Relaxed surfaces of BeSiN2 (R-3m)

Miller indices refer to the conventional cell with roughly a = 2.7 Å, c = 13.3 Å. A slab's termination, or an adsorbate's site, needn't be the most stable one. Unless it was free, the lattice is the bulk crystal's, which may come from another functional.

A (10-11) slab (14 Be, 28 N and 14 Si atoms), relaxed in r2SCAN with the first 26 atoms held:
56
Lattice="4.6864 0 0 1.5487 5.1607 0 0 0 29.8047" pbc="T T F"
Be 1.549 2.348 11.456
Be 2.323 4.928 11.456
N 2.391 0.689 12.019
N 3.165 3.269 12.019
Si 3.892 1.645 12.605
Si 4.666 4.225 12.605
N 4.619 0.02 13.19
N 5.393 2.601 13.19
Be 1.549 0.942 13.753
Be 2.323 3.522 13.753
N 3.165 1.863 14.317
N 3.939 4.443 14.317
Si 3.892 0.238 14.902
Si 4.666 2.819 14.902
N 0.707 1.194 15.487
N 1.481 3.775 15.487
Be 2.323 2.116 16.051
Be 3.097 4.696 16.051
N 3.165 0.457 16.615
N 3.939 3.037 16.615
Si 4.666 1.412 17.2
Si 5.441 3.993 17.2
N 1.481 2.368 17.785
N 2.255 4.949 17.785
Be 2.323 0.709 18.349
Be 3.097 3.29 18.349
Be 1.922 4.842 6.986
N 2.77 3.445 7.103
N 1.481 0.818 7.17
Si 2.653 1.859 7.729
N 3.781 0.414 7.827
Be 5.003 1.492 8.007
Si 3.947 4.413 7.964
N 4.934 3.002 8.575
Be 1.613 3.49 9.433
N 2.564 2.08 9.58
N 3.316 4.61 9.662
Si 4.036 2.999 10.181
Si 3.061 0.518 10.362
N 4.617 1.409 10.918
N 5.481 4.023 10.88
N 3.851 1.615 18.924
N 4.716 4.228 18.886
Si 1.585 5.119 19.443
Si 5.296 2.639 19.624
N 1.33 1.027 20.143
N 2.082 3.558 20.224
Be 3.033 2.148 20.371
N 4.399 2.635 21.23
Si 0.699 1.224 21.84
Be 4.33 4.146 21.798
N 4.002 0.063 21.978
Si 1.993 3.779 22.076
N 3.166 4.819 22.635
N 1.876 2.192 22.702
Be 2.724 0.796 22.819

A (10-11) slab (7 Be, 14 N and 7 Si atoms), relaxed in r2SCAN with the first 12 atoms held:
28
Lattice="2.694 0 0 -1.347 4.4887 0 0 0 29.2408" pbc="T T F"
Be 0 0.808 11.456
N 1.347 2.092 12.019
Si 0 3.255 12.605
N 1.347 4.418 13.19
Be 1.347 1.213 13.753
N 0 2.496 14.317
Si 1.347 3.659 14.902
N 1.347 0.333 15.487
Be 0 1.617 16.051
N 1.347 2.9 16.615
Si 0 4.063 17.2
N 0 0.738 17.785
Be 1.347 4.442 7.267
N 1.347 1.001 7.547
Si 0 2.197 7.957
N 1.347 3.323 8.489
Be 1.347 0.501 9.37
N 0 1.572 9.774
Si 1.347 2.805 10.299
N 0 3.965 10.797
Be 1.347 2.247 18.833
N 0 3.36 18.93
Si 0 0.071 19.593
N 1.347 1.169 20.055
N 1.347 3.998 21.444
Si 1.347 0.977 21.813
Be 0 3.172 21.928
N 0 1.743 22.525
